Relaxed point defects in CeSc2In9B12O36 (P-3)

Each is one defect in a periodic cell, named by the atoms that it adds and removes. Nearby atoms may have rearranged, and its site needn't be the most stable one. Unless it was free, the lattice is the bulk crystal's, which may come from another functional.

One O vacancy (B48Ce4In36O143Sc8, net moment 4 μB), relaxed in r2SCAN:
239
Lattice="-9.7037 0 0 4.8518 -8.4036 0 0 0 31.319" pbc="T T T"
Ce -0.003 -8.393 0.003
Ce 4.846 -8.395 0.004
Ce -7.283 -4.187 0.004
Ce -2.425 -4.186 0.005
O -1.887 -8.241 1.514
O 2.963 -8.24 1.515
O -3.793 -6.826 1.514
O 1.058 -6.823 1.515
O -1.614 -5.884 1.52
O 3.239 -5.883 1.519
O -4.313 -4.041 1.513
O 0.534 -4.041 1.516
O -6.215 -2.62 1.515
O -1.365 -2.616 1.517
O -4.034 -1.684 1.519
O 0.819 -1.685 1.519
B -2.432 -6.984 1.557
B 2.42 -6.982 1.558
B -4.854 -2.782 1.557
B -0.004 -2.781 1.559
Sc -4.855 -5.581 2.818
Sc -0.004 -5.583 2.822
Sc -7.277 -1.376 2.821
Sc -2.43 -1.374 2.823
B -4.854 -8.378 4.08
O -3.476 -8.4 4.068
B -0.001 -8.376 4.082
O 1.378 -8.394 4.071
O -5.524 -7.173 4.069
O -0.675 -7.173 4.072
O -3.138 -5.358 4.066
O 1.714 -5.358 4.068
B -7.28 -4.176 4.078
O -5.902 -4.2 4.065
B -2.428 -4.176 4.078
O -1.05 -4.199 4.068
O -7.949 -2.971 4.066
O -3.099 -2.971 4.067
O -5.559 -1.157 4.068
O -0.711 -1.157 4.068
In -4.856 -2.778 5.348
In 0.001 -2.775 5.346
In -2.435 -6.971 5.351
In 2.429 -6.965 5.357
O -4.173 -6.761 6.645
O 0.689 -6.765 6.646
O -1.377 -5.574 6.646
B 0.001 -5.571 6.645
O -4.163 -4.375 6.646
O 0.688 -4.377 6.646
O -6.594 -2.561 6.636
O -1.734 -2.557 6.638
O -8.661 -1.374 6.644
B -7.283 -1.369 6.642
O -3.805 -1.374 6.637
B -2.428 -1.367 6.638
O -6.599 -0.174 6.641
O -1.744 -0.172 6.647
O -6.237 -5.558 6.655
B -4.86 -5.565 6.651
In -4.852 -8.378 7.935
In -0.005 -8.378 7.92
In -2.414 -4.16 7.926
In -7.294 -4.139 7.957
O -3.121 -8.154 9.224
O 1.717 -8.165 9.239
B -2.436 -6.963 9.207
O -1.058 -6.98 9.224
B 2.413 -6.975 9.221
O 3.788 -6.979 9.216
O -3.116 -5.768 9.208
O 1.726 -5.781 9.222
O -5.542 -3.974 9.223
O -0.664 -3.938 9.211
B -4.861 -2.78 9.21
O -3.481 -2.776 9.223
B 0.029 -2.738 9.246
O -5.549 -1.589 9.184
O -0.693 -1.563 9.233
O 1.403 -2.722 9.274
In -4.865 -5.592 10.5
In -0.019 -5.556 10.48
In -2.449 -1.389 10.504
In -7.178 -1.257 10.612
O -4.181 -7.213 11.778
O 0.541 -7.223 11.802
O -1.75 -5.395 11.774
O 3.086 -5.399 11.788
O -3.823 -4.201 11.786
B -2.447 -4.206 11.791
O 1.029 -4.205 11.802
B 2.405 -4.198 11.794
O -6.603 -3.009 11.813
O -1.766 -3.006 11.796
O -4.301 -1.187 11.781
O 0.671 -1.189 11.808
B -4.964 -0.006 11.785
O -1.405 0.001 11.792
B -0.021 0 11.793
In -2.34 -7.13 12.984
In 2.398 -7.015 13.077
In -4.871 -2.847 13.104
In -0.013 -2.81 13.082
B -4.83 -5.662 14.342
O -3.455 -5.676 14.315
O -3.137 -0.237 14.346
O -5.55 -6.838 14.351
O -0.701 -6.813 14.396
B -0.012 -5.622 14.373
O 1.367 -5.627 14.362
O -5.521 -4.462 14.375
O -0.694 -4.428 14.362
O -7.971 -2.631 14.378
O -3.128 -2.621 14.364
B -7.29 -1.437 14.376
O -5.911 -1.419 14.356
B -2.441 -1.426 14.363
O -1.065 -1.423 14.369
O -7.975 -0.245 14.36
In -2.444 -4.259 15.631
In 2.432 -4.241 15.658
In -4.859 -0.024 15.663
In -0.005 -0.023 15.65
O -1.748 -8.226 16.943
O 3.106 -8.227 16.938
O -3.811 -7.028 16.94
B -2.434 -7.032 16.942
O 1.044 -7.028 16.946
B 2.421 -7.033 16.946
O -1.746 -5.839 16.948
O 3.113 -5.842 16.947
O -4.166 -4.022 16.939
O 0.687 -4.024 16.939
O -6.231 -2.827 16.938
B -4.854 -2.829 16.94
O -1.388 -2.842 16.931
B -0.011 -2.835 16.934
O -4.167 -1.636 16.939
O 0.675 -1.638 16.94
In -4.854 -5.626 18.235
In -0.007 -5.624 18.233
In -7.288 -1.429 18.231
In -2.426 -1.434 18.226
O -0.691 -7.234 19.522
O 4.158 -7.234 19.521
O -3.118 -5.417 19.524
O 1.732 -5.417 19.522
O -5.905 -4.223 19.521
B -2.43 -4.224 19.523
O -1.053 -4.223 19.524
B 2.422 -4.225 19.522
O -3.12 -3.032 19.521
O 1.732 -3.032 19.523
O -5.547 -1.216 19.518
O -0.693 -1.216 19.521
O -8.331 -0.022 19.521
B -4.855 -0.024 19.519
O -3.478 -0.027 19.518
B -0.005 -0.023 19.521
In -2.429 -7.024 20.812
In 2.42 -7.025 20.81
In -4.857 -2.819 20.811
In -0.005 -2.82 20.814
O -4.168 -6.811 22.101
O 0.684 -6.811 22.101
O -6.235 -5.619 22.1
B -4.858 -5.618 22.101
O -1.383 -5.618 22.102
B -0.005 -5.618 22.102
O -4.169 -4.425 22.102
O 0.684 -4.425 22.103
O -6.595 -2.609 22.101
O -1.743 -2.609 22.101
O -8.66 -1.416 22.102
B -7.283 -1.417 22.102
O -3.809 -1.416 22.102
B -2.432 -1.416 22.102
O -6.593 -0.224 22.103
O -1.742 -0.224 22.102
In -2.431 -4.214 23.392
In 2.422 -4.215 23.392
In -4.856 -0.012 23.393
In -0.005 -0.012 23.392
O -3.117 -8.205 24.681
O 1.735 -8.205 24.681
B -2.429 -7.012 24.682
O -1.052 -7.01 24.682
B 2.422 -7.012 24.682
O 3.8 -7.01 24.682
O -3.12 -5.82 24.682
O 1.732 -5.82 24.682
O -5.543 -4.004 24.681
O -0.692 -4.003 24.681
B -4.855 -2.81 24.682
O -3.478 -2.808 24.682
B -0.003 -2.81 24.682
O 1.374 -2.809 24.682
O -5.546 -1.618 24.682
O -0.694 -1.618 24.682
In -4.856 -5.608 25.976
In -0.004 -5.608 25.976
In -7.282 -1.405 25.976
In -2.43 -1.406 25.976
B -2.431 -4.203 27.247
B 2.421 -4.203 27.246
B -4.857 -0.001 27.247
B -0.004 -0.001 27.247
O -1.383 -8.382 27.259
O 3.469 -8.383 27.258
O -4.147 -7.222 27.258
O 0.705 -7.222 27.259
O -1.76 -5.408 27.256
O 3.092 -5.408 27.256
O -3.81 -4.181 27.258
O 1.042 -4.182 27.258
O -6.574 -3.021 27.258
O -1.722 -3.02 27.259
O -4.186 -1.206 27.257
O 0.666 -1.206 27.257
Sc -2.43 -7 28.506
Sc 2.423 -7.001 28.506
Sc -4.857 -2.8 28.505
Sc -0.004 -2.8 28.504
O -5.67 -6.698 29.806
O -0.82 -6.697 29.806
O -3.491 -5.754 29.811
O 1.361 -5.758 29.812
B -4.853 -5.597 29.769
B 0 -5.599 29.768
O -5.399 -4.34 29.81
O -0.543 -4.34 29.81
O -8.101 -2.493 29.807
O -3.25 -2.494 29.807
O -5.92 -1.556 29.81
O -1.068 -1.559 29.811
B -7.281 -1.394 29.768
B -2.429 -1.397 29.768
O -7.823 -0.136 29.811
O -2.969 -0.137 29.811
